Relaxed structures: amorphous Si95Ca5 oxynitride with 52% N

A learned potential made each cell by melting and quenching, and DFT then relaxed it at 0 K.

A cell of the glass, with its volume free (Ca2N32O30Si38), relaxed in r2SCAN+rVV10:
102
Lattice="10.7258 0 0 0 10.7258 0 0 0 10.7258" pbc="T T T"
Si 8.041 2.988 0.039
Si 2.602 4.247 0.342
N 8.277 0.143 0.439
O 3.417 9.05 0.432
O 9.509 6.208 0.462
Si 7.405 7.922 0.639
O 5.302 0.343 0.706
O 6.827 2.333 0.919
N 1.002 4.663 0.89
Si 1.914 8.647 0.982
O 5.987 8.655 1.014
O 1.1 10.062 1.008
N 9.201 3.632 1.085
Si 6.796 0.76 1.202
Si 8.406 5.19 1.169
Si 4.721 9.627 1.162
O 0.364 1.936 1.384
O 6.943 6.513 1.453
O 8.595 8.521 1.607
Si 0.008 3.492 1.743
O 3.353 3.789 1.748
Si 8.741 10.12 1.912
Si 0.837 0.559 2.075
O 2.062 8.152 2.539
N 2.339 1.123 2.743
N 7.255 10.687 2.697
N 8.345 5.392 2.883
N 4.577 9.783 2.859
N 10.093 10.539 2.916
Si 3.211 2.731 2.954
Si 7.052 6.441 3.214
O 4.583 1.863 3.29
Si 3.737 0.424 3.455
N 10.638 3.813 3.486
Si 6.2 9.577 3.479
O 1.471 5.863 3.609
Si 1.38 7.435 3.819
O 10.566 7.975 3.943
Si 8.982 4.208 3.963
N 6.945 8.037 3.951
O 8.091 2.927 4.083
O 5.905 5.692 4.098
N 2.699 3.621 4.341
Si 10.404 9.548 4.335
Si 1.178 4.489 4.436
O 1.203 10.039 4.582
N 3.451 0.298 5.141
N 6.027 9.994 5.121
Ca 7.834 1.188 5.184
O 9.094 5.198 5.271
O 2.096 7.61 5.298
O 1.193 1.933 5.46
Si 1.816 0.39 5.587
Si 6.394 8.37 5.637
Si 5.528 5.627 5.711
Si 3.549 3.73 5.821
N 5.241 3.854 5.838
N 9.664 9.719 5.882
O 3.576 5.44 5.988
Si 4.811 10.721 6.046
N 5.069 7.362 6.08
N 1.071 5.114 6.238
Si 2.261 6.392 6.368
O 6.958 5.741 6.688
Si 8.61 5.655 6.737
N 9.459 1.617 6.831
N 5.616 1.22 6.944
O 7.42 3.121 7.014
Si 1.431 2.105 7.112
Si 5.862 2.907 7.071
O 9.393 7.11 7.061
N 7.292 8.548 7.072
Si 8.973 8.712 7.141
Si 10.195 0.18 7.156
N 1.235 0.342 7.25
N 3.041 2.75 7.16
N 4.448 9.741 7.409
Si 4.287 8.038 7.469
Si 8.816 2.804 7.794
N 9.317 4.507 7.819
Si 0.3 4.659 7.795
N 2.815 7.165 7.852
O 0.601 3.069 8.084
Si 5.279 0.229 8.368
N 9.347 9.986 8.388
O 5.225 3.446 8.532
Si 6.737 8.547 8.723
Si 3.738 2.643 8.813
O 5.24 7.76 8.792
N 0.819 5.677 9.048
N 6.663 10.278 9.07
O 4.217 1.108 9.172
N 8.391 2.048 9.335
Si 8.27 0.235 9.43
Si 2.226 6.609 9.388
Ca 5.715 5.62 9.657
N 7.608 7.627 9.772
N 2.721 3.116 9.94
O 3.327 5.69 10.308
O 7.408 4.556 10.611
Si 0.304 5.975 10.719
N 1.342 7.428 10.67

A cell of the glass, with its volume free (Ca2N32O28Si37), relaxed in r2SCAN+rVV10:
99
Lattice="10.6618 0 0 0 10.6618 0 0 0 10.6618" pbc="T T T"
N 4.562 6.127 -0.001
O 0.952 8.498 0.144
O 7.599 5.432 0.191
Si 4.868 1.932 0.276
O 6.46 2.161 0.312
N 7.694 9.796 0.295
Si 6.63 8.569 0.416
N 5.026 9.303 0.78
N 8.902 2.433 0.989
Si 9.906 1.037 1.211
O 10.036 6.808 1.538
Si 0.56 7.896 1.541
Si 1.945 5.33 1.621
Si 7.446 5.781 1.739
Si 4.634 5.88 1.702
O 0.633 1.569 1.829
N 6.927 7.417 1.82
N 4.403 1.33 1.944
O 3.41 4.836 2.075
N 1.903 7.008 2.077
N 6.003 4.955 2.249
Si 4.655 10.229 2.193
O 9.147 0.243 2.449
O 0.689 4.688 2.433
Si 8.762 3.279 2.559
N 8.732 5.013 2.613
O 0.09 8.934 2.641
N 3.102 9.648 2.687
Si 10.209 5.791 2.835
N 4.429 7.168 2.853
Si 2.936 7.964 3.044
Si 5.948 7.862 3.17
N 5.938 9.598 3.233
Si 5.889 3.662 3.287
Si 0.637 1.81 3.454
Si 3.623 2.014 3.466
O 2.072 2.569 3.512
Si 9.925 9.982 3.519
N 7.38 3.056 3.6
N 9.749 2.537 3.842
N 4.561 3.257 4.113
Si 2.253 10.126 4.149
N 0.657 0.218 4.18
O 10.658 6.513 4.243
N 2.105 8.414 4.548
N 8.653 9.316 4.511
Si 7.01 10.023 4.473
N 3.411 0.697 4.682
O 7.264 0.893 4.747
O 6.352 7.279 4.666
Si 8.271 2.177 4.788
Si 0.957 7.372 5.305
O 6.112 9.557 5.847
O 2.006 6.334 6.096
Si 3.508 1.419 6.232
Si 6.29 7.918 6.183
Si 9.056 8.981 6.169
Ca 4.347 4.229 6.284
O 8.343 2.313 6.419
O 2.47 2.727 6.39
N 10.56 8.165 6.418
O 4.925 2.088 6.662
O 9.002 10.483 6.837
N 7.816 7.999 6.865
O 5.295 7.16 7.202
O 3.146 0.341 7.415
Si 9.247 1.334 7.498
Ca 6.264 0.599 7.572
N 0.089 1.856 7.593
Si 1.369 2.815 7.679
Si 2.074 5.908 7.662
N 1.203 4.466 7.986
Si 0.108 8.183 8.164
N 3.674 5.626 8.393
O 8.305 5.978 8.402
Si 7.901 7.569 8.523
O 0.908 9.556 8.468
N 0.95 6.793 8.651
O 2.367 2.348 8.933
Si 3.086 0.931 8.959
N 8.28 0.972 8.992
Si 4.864 7.06 9.003
N 9.25 8.548 8.981
O 3.99 8.489 9.085
O 7.888 3.484 9.201
Si 0.719 5.241 9.446
N 6.484 7.721 9.504
N 4.702 0.758 9.597
Si 8.445 4.934 9.606
Si 8.818 10.071 9.823
Si 3.583 4.861 10.021
Si 1 9.923 10.049
O 9.98 4.835 10.076
Si 4.08 9.743 10.128
Si 7.891 2.201 10.221
N 2.543 10.536 10.198
O 4.228 3.375 10.449
N 10.271 0.092 10.524
N 1.937 4.973 10.616

A cell of the glass, with its volume free (Ca2N32O30Si38), relaxed in r2SCAN+rVV10:
102
Lattice="10.5141 0 0 0 10.5141 0 0 0 10.5141" pbc="T T T"
O 9.807 6.085 0.394
N 1.841 8.287 0.437
N 1.803 5.338 0.517
N 4.974 8.824 0.47
Si 3.291 9.287 0.683
Ca 8.239 7.653 0.9
O 9.848 9.109 1.239
O 7.347 2.012 1.304
Si 2.834 4.363 1.269
Ca 9.451 0.765 1.356
Si 5.42 5.7 1.44
N 6.742 4.616 1.45
Si 0.458 5.667 1.464
N 2.596 2.829 1.947
Si 0.696 8.538 1.88
O 4.048 5.129 1.993
O 5.797 7.084 2.2
Si 5.292 8.709 2.156
Si 6.642 3.118 2.349
N 0.071 4.233 2.304
N 3.661 9.194 2.409
N 0.541 6.968 2.711
N 5.222 2.671 3.044
Si 1.31 3.241 3.037
N 1.079 9.827 3.119
N 6.583 9.208 3.242
Si 3.64 2.504 3.41
O 8.628 7.276 3.43
N 7.903 3.237 3.493
Si 9.516 3.707 3.523
O 8.964 0.242 3.634
N 0.073 2.169 3.553
Si 2.765 9.762 3.696
Si 0.058 0.499 4.05
N 3.053 0.939 4.172
Si 10.037 6.713 4.182
Si 7.334 7.901 4.22
N 2.471 3.721 4.267
Si 7.485 10.382 4.327
N 9.707 5.06 4.65
O 4.373 5.968 4.985
O 6.745 6.618 4.995
N 3.178 8.702 5.024
Si 7.334 2.897 5.052
N 6.857 1.254 5.154
N 7.932 9.071 5.306
O 6.217 4.007 5.491
Si 3.283 7.077 5.466
N 0.639 0.427 5.676
Si 2.29 0.951 5.697
Si 5.771 5.537 5.739
N 10.227 7.569 5.792
Si 2.17 4.37 5.885
N 1.962 6.153 5.944
O 8.672 3.09 5.97
O 5.372 9.896 6.009
Si 9.66 4.37 6.245
O 2.417 2.35 6.45
O 0.699 4.03 6.528
Si 8.979 8.551 6.511
Si 6.03 0.768 6.601
Si 3.986 9.323 6.594
O 2.964 0.008 6.807
O 4.082 7.666 6.936
O 3.468 4.315 6.999
Si 0.874 7.03 7.022
Si 0.136 0.433 7.331
N 5.784 5.801 7.444
O 8.057 7.57 7.399
N 4.987 1.781 7.456
Si 3.626 2.76 7.512
O 9.086 5.148 7.515
O 7.166 0.316 7.628
N 9.482 9.76 7.622
O 10.163 1.954 7.752
O 1.718 8.192 7.881
Si 7.054 6.708 8.235
Si 4.584 6.753 8.279
O 1.234 0.247 8.5
O 4.606 9.783 8.451
N 0.426 6.4 8.64
Si 8.234 10.287 8.719
O 5.819 7.719 8.828
Si 4.339 0.918 9.127
N 3.134 2.26 9.06
Si 9.572 5.469 9.193
O 3.271 6.682 9.172
Si 9.854 2.325 9.289
Si 1.74 7.334 9.407
N 7.832 5.897 9.513
O 6.718 3.285 9.574
O 9.648 3.863 9.634
Si 1.927 1.167 9.654
N 8.566 1.251 9.668
Si 5.875 9.426 9.669
N 7.557 9.207 9.788
N 5.775 0.732 10.001
Si 7.009 1.801 10.216
Si 6.8 4.746 10.234
O 0.561 1.828 10.339
O 5.351 5.617 10.274
N 3.096 0.241 10.409
